Relaxed structures from a DFT study of SiN adsorbed on Ni-terminated δ-Ni2Si(100) (axes b < a < c)

They can include metastable forms and reference structures, such as a clean host or a free molecule. Learned potentials proposed many of the starting structures, and made any amorphous part.

A slab (NNi48Si25), relaxed in rev-vdW-DF2 with the first 32 atoms held:
74
Lattice="10.2355 0 0 -0.551 10.2207 0 0 0 22.5" pbc="T T F"
Ni 0.311 1.679 6
Ni 7.85 4.234 6
Ni 5.154 6.789 6
Ni 2.457 9.344 6
Ni 4.737 0.949 6.646
Ni 2.041 3.504 6.646
Ni 9.58 6.059 6.646
Ni 6.883 8.614 6.646
Si 9.008 0.055 6.872
Si 6.311 2.61 6.872
Si 3.615 5.165 6.872
Si 0.918 7.72 6.872
Si 2.542 1.332 7.232
Si -0.155 3.887 7.232
Si 7.384 6.443 7.232
Si 4.687 8.998 7.232
Ni 8.507 2.226 7.459
Ni 5.81 4.782 7.459
Ni 3.114 7.337 7.459
Ni 0.417 9.892 7.459
Ni 6.777 0.401 8.104
Ni 4.081 2.956 8.104
Ni 1.384 5.511 8.104
Ni 8.923 8.067 8.104
Ni 0.762 2.154 8.508
Ni 8.3 4.709 8.508
Ni 5.604 7.264 8.508
Ni 2.907 9.819 8.508
Ni 9.268 0.329 9.154
Ni 6.571 2.884 9.154
Ni 3.874 5.439 9.154
Ni 1.178 7.994 9.154
Si 9.836 6.334 9.33
Si 7.139 8.89 9.338
Si 4.992 1.225 9.361
Si 2.305 3.777 9.365
Si 8.735 2.465 9.779
Si 6.036 5.026 9.783
Si 3.335 7.581 9.786
Si 0.638 10.128 9.774
Ni 0.086 4.14 9.923
Ni 7.61 6.688 9.916
Ni 4.919 9.245 9.924
Ni 2.772 1.588 9.964
Ni 7.193 0.851 10.541
Ni 4.511 3.408 10.548
Ni 9.318 8.492 10.52
Ni 1.817 5.934 10.581
Ni 0.355 1.717 11.017
Ni 7.899 4.27 11.026
Ni 5.178 6.841 11.044
Ni 2.491 9.391 11.064
Ni 4.684 0.958 11.598
Ni 2.032 3.468 11.609
Ni 9.555 6.054 11.557
Ni 6.856 8.6 11.567
Ni 8.509 2.193 12.223
Si 6.294 2.547 12.207
Si 10.024 3.897 12.226
Ni 5.836 4.772 12.222
Si 3.615 5.166 12.161
Si 7.37 6.443 12.246
Ni 3.073 7.337 12.239
Ni 0.333 9.821 12.174
Si 2.462 1.187 12.279
Si 0.834 7.652 12.266
Si 4.669 9.001 12.254
Si 8.367 10.199 12.289
Ni 6.733 0.372 12.896
Ni 1.313 5.465 12.95
Ni 8.871 8.024 12.907
Ni 4.198 3.044 12.971
N 2.48 2.365 13.543
Si 2.321 3.932 14.211

A slab (NNi48Si25), relaxed in rev-vdW-DF2 with the first 32 atoms held:
74
Lattice="10.2355 0 0 -0.551 10.2207 0 0 0 22.5" pbc="T T F"
Ni 0.311 1.679 6
Ni 7.85 4.234 6
Ni 5.154 6.789 6
Ni 2.457 9.344 6
Ni 4.737 0.949 6.646
Ni 2.041 3.504 6.646
Ni 9.58 6.059 6.646
Ni 6.883 8.614 6.646
Si 9.008 0.055 6.872
Si 6.311 2.61 6.872
Si 3.615 5.165 6.872
Si 0.918 7.72 6.872
Si 2.542 1.332 7.232
Si -0.155 3.887 7.232
Si 7.384 6.443 7.232
Si 4.687 8.998 7.232
Ni 8.507 2.226 7.459
Ni 5.81 4.782 7.459
Ni 3.114 7.337 7.459
Ni 0.417 9.892 7.459
Ni 6.777 0.401 8.104
Ni 4.081 2.956 8.104
Ni 1.384 5.511 8.104
Ni 8.923 8.067 8.104
Ni 0.762 2.154 8.508
Ni 8.3 4.709 8.508
Ni 5.604 7.264 8.508
Ni 2.907 9.819 8.508
Ni 9.268 0.329 9.154
Ni 6.571 2.884 9.154
Ni 3.874 5.439 9.154
Ni 1.178 7.994 9.154
Si 2.297 3.778 9.33
Si 9.836 6.335 9.339
Si 5.001 1.222 9.365
Si 7.138 8.89 9.362
Si 8.732 2.471 9.783
Si 6.031 5.026 9.786
Si 3.335 7.572 9.775
Si 0.646 10.13 9.779
Ni 2.783 1.584 9.924
Ni 0.071 4.133 9.916
Ni 7.616 6.69 9.924
Ni 4.918 9.254 9.965
Ni 7.208 0.854 10.549
Ni 1.779 5.938 10.52
Ni 9.339 8.516 10.541
Ni 4.513 3.378 10.581
Ni 0.36 1.716 11.026
Ni 7.876 4.288 11.044
Ni 2.501 9.382 11.017
Ni 5.189 6.837 11.065
Ni 4.728 0.912 11.609
Ni 2.016 3.5 11.557
Ni 9.554 6.045 11.568
Ni 6.829 8.624 11.6
Si 2.484 1.344 12.227
Ni 8.533 2.218 12.221
Si 6.311 2.611 12.159
Si -0.168 3.888 12.246
Ni 5.771 4.782 12.238
Ni 3.03 7.266 12.175
Ni 0.419 9.858 12.222
Si 8.44 10.214 12.208
Si 3.531 5.096 12.266
Si 7.366 6.448 12.255
Si 0.829 7.644 12.291
Si 4.608 8.852 12.279
Ni 4.01 2.911 12.95
Ni 1.334 5.469 12.908
Ni 8.88 8.039 12.896
Ni 6.896 0.492 12.972
N 4.625 10.034 13.54
Si 5.028 1.382 14.209

A slab (NNi48Si25), relaxed in rev-vdW-DF2 with the first 32 atoms held:
74
Lattice="10.2355 0 0 -0.551 10.2207 0 0 0 22.5" pbc="T T F"
Ni 0.311 1.679 6
Ni 7.85 4.234 6
Ni 5.154 6.789 6
Ni 2.457 9.344 6
Ni 4.737 0.949 6.646
Ni 2.041 3.504 6.646
Ni 9.58 6.059 6.646
Ni 6.883 8.614 6.646
Si 9.008 0.055 6.872
Si 6.311 2.61 6.872
Si 3.615 5.165 6.872
Si 0.918 7.72 6.872
Si 2.542 1.332 7.232
Si -0.155 3.887 7.232
Si 7.384 6.443 7.232
Si 4.687 8.998 7.232
Ni 8.507 2.226 7.459
Ni 5.81 4.782 7.459
Ni 3.114 7.337 7.459
Ni 0.417 9.892 7.459
Ni 6.777 0.401 8.104
Ni 4.081 2.956 8.104
Ni 1.384 5.511 8.104
Ni 8.923 8.067 8.104
Ni 0.762 2.154 8.508
Ni 8.3 4.709 8.508
Ni 5.604 7.264 8.508
Ni 2.907 9.819 8.508
Ni 9.268 0.329 9.154
Ni 6.571 2.884 9.154
Ni 3.874 5.439 9.154
Ni 1.178 7.994 9.154
Si 4.986 1.226 9.343
Si 9.843 6.32 9.336
Si 7.131 8.88 9.317
Si 2.3 3.776 9.352
Si 0.672 10.148 9.739
Si 8.748 2.483 9.765
Si 6.042 5.035 9.783
Si 3.358 7.581 9.786
Ni 2.77 1.586 9.947
Ni 7.633 6.705 9.923
Ni 4.927 9.252 9.939
Ni 0.081 4.131 9.956
Ni 7.172 0.912 10.545
Ni 4.49 3.422 10.54
Ni 1.828 5.933 10.533
Ni 9.404 8.537 10.563
Ni 7.877 4.242 11.045
Ni 0.307 1.636 11.067
Ni 5.232 6.859 11.05
Ni 2.414 9.364 11.073
Ni 4.69 0.901 11.564
Ni 1.993 3.444 11.587
Ni 9.545 6.027 11.574
Ni 6.903 8.612 11.566
Si 8.989 0.047 11.874
Si 0.903 7.607 12.094
Si 6.2 2.561 12.156
Ni 5.776 4.778 12.218
Ni 3.129 7.281 12.216
Si 2.526 1.284 12.283
Si -0.186 3.841 12.293
Si 3.532 5.058 12.3
Si 7.392 6.423 12.256
Si 4.678 8.98 12.274
Ni 8.44 2.211 12.401
Ni 0.464 9.819 12.538
Ni 6.733 0.399 12.915
Ni 4.037 2.895 12.896
Ni 1.34 5.458 12.884
Ni 8.95 8.017 12.969
N 9.132 9.8 13.594
Si 8.533 0.748 14.228

A slab (NNi48Si25), relaxed in rev-vdW-DF2 with the first 32 atoms held:
74
Lattice="10.2355 0 0 -0.551 10.2207 0 0 0 22.5" pbc="T T F"
Ni 0.311 1.679 6
Ni 7.85 4.234 6
Ni 5.154 6.789 6
Ni 2.457 9.344 6
Ni 4.737 0.949 6.646
Ni 2.041 3.504 6.646
Ni 9.58 6.059 6.646
Ni 6.883 8.614 6.646
Si 9.008 0.055 6.872
Si 6.311 2.61 6.872
Si 3.615 5.165 6.872
Si 0.918 7.72 6.872
Si 2.542 1.332 7.232
Si -0.155 3.887 7.232
Si 7.384 6.443 7.232
Si 4.687 8.998 7.232
Ni 8.507 2.226 7.459
Ni 5.81 4.782 7.459
Ni 3.114 7.337 7.459
Ni 0.417 9.892 7.459
Ni 6.777 0.401 8.104
Ni 4.081 2.956 8.104
Ni 1.384 5.511 8.104
Ni 8.923 8.067 8.104
Ni 0.762 2.154 8.508
Ni 8.3 4.709 8.508
Ni 5.604 7.264 8.508
Ni 2.907 9.819 8.508
Ni 9.268 0.329 9.154
Ni 6.571 2.884 9.154
Ni 3.874 5.439 9.154
Ni 1.178 7.994 9.154
Si 2.309 3.769 9.335
Si 9.84 6.333 9.342
Si 7.138 8.884 9.349
Si 4.984 1.231 9.373
Si 8.745 2.476 9.755
Si 6.05 5.018 9.789
Si 3.335 7.597 9.789
Si 0.647 10.135 9.778
Ni 0.091 4.141 9.917
Ni 7.619 6.682 9.929
Ni 4.922 9.263 9.93
Ni 2.757 1.575 10.012
Ni 4.505 3.4 10.527
Ni 1.805 5.954 10.527
Ni 9.37 8.509 10.541
Ni 7.226 0.901 10.575
Ni 0.323 1.742 10.983
Ni 5.141 6.802 11.035
Ni 2.473 9.424 11.046
Ni 7.904 4.182 11.074
Ni 4.717 0.948 11.625
Ni 2.063 3.52 11.571
Ni 9.541 6.009 11.569
Ni 6.782 8.524 11.571
Si 8.303 10.102 12.099
Si -0.128 3.878 12.24
Ni 5.806 4.751 12.197
Ni 3.043 7.344 12.207
Si 0.807 7.622 12.243
Ni 0.326 9.829 12.245
Si 6.296 2.533 12.292
Si 3.573 5.161 12.284
Si 7.358 6.39 12.261
Si 4.62 8.997 12.266
Si 2.63 1.431 12.421
Ni 8.546 2.166 12.425
Ni 6.736 0.321 12.915
Ni 4.141 3.029 12.906
Ni 1.36 5.485 12.902
Ni 8.827 7.984 12.898
Si -0.019 1.431 13.647
N 1.574 0.817 13.65

A slab (NNi48Si25), relaxed in rev-vdW-DF2 with the first 32 atoms held:
74
Lattice="10.2355 0 0 -0.551 10.2207 0 0 0 22.5" pbc="T T F"
Ni 0.311 1.679 6
Ni 7.85 4.234 6
Ni 5.154 6.789 6
Ni 2.457 9.344 6
Ni 4.737 0.949 6.646
Ni 2.041 3.504 6.646
Ni 9.58 6.059 6.646
Ni 6.883 8.614 6.646
Si 9.008 0.055 6.872
Si 6.311 2.61 6.872
Si 3.615 5.165 6.872
Si 0.918 7.72 6.872
Si 2.542 1.332 7.232
Si -0.155 3.887 7.232
Si 7.384 6.443 7.232
Si 4.687 8.998 7.232
Ni 8.507 2.226 7.459
Ni 5.81 4.782 7.459
Ni 3.114 7.337 7.459
Ni 0.417 9.892 7.459
Ni 6.777 0.401 8.104
Ni 4.081 2.956 8.104
Ni 1.384 5.511 8.104
Ni 8.923 8.067 8.104
Ni 0.762 2.154 8.508
Ni 8.3 4.709 8.508
Ni 5.604 7.264 8.508
Ni 2.907 9.819 8.508
Ni 9.268 0.329 9.154
Ni 6.571 2.884 9.154
Ni 3.874 5.439 9.154
Ni 1.178 7.994 9.154
Si 4.992 1.225 9.344
Si 2.292 3.783 9.348
Si 9.842 6.327 9.343
Si 7.143 8.879 9.309
Si 8.758 2.484 9.728
Si 6.039 5.025 9.784
Si 3.339 7.594 9.779
Si 0.662 10.134 9.791
Ni 2.773 1.582 9.92
Ni 0.073 4.136 9.944
Ni 7.619 6.683 9.93
Ni 4.945 9.278 9.918
Ni 1.795 5.963 10.539
Ni 9.376 8.482 10.525
Ni 7.244 0.929 10.605
Ni 4.452 3.416 10.552
Ni 5.179 6.882 11
Ni 0.25 1.701 11.08
Ni 7.867 4.165 11.082
Ni 2.568 9.427 11.057
Ni 6.881 8.58 11.533
Ni 4.819 0.959 11.6
Ni 1.991 3.455 11.572
Ni 9.528 5.998 11.572
Si 6.308 2.68 12.074
Si 8.473 10.166 12.059
Si 2.548 1.313 12.232
Ni 5.714 4.838 12.167
Ni 3.076 7.317 12.21
Si 4.702 8.944 12.247
Ni 0.458 9.833 12.215
Si -0.185 3.83 12.277
Si 3.481 5.095 12.262
Si 7.367 6.411 12.267
Si 0.835 7.609 12.261
Ni 8.559 2.125 12.594
Ni 4.039 2.917 12.932
Ni 1.311 5.453 12.901
Ni 8.885 8.019 12.882
Ni 6.828 0.203 12.995
N 7.036 2.012 13.683
Si 5.413 1.742 14.269
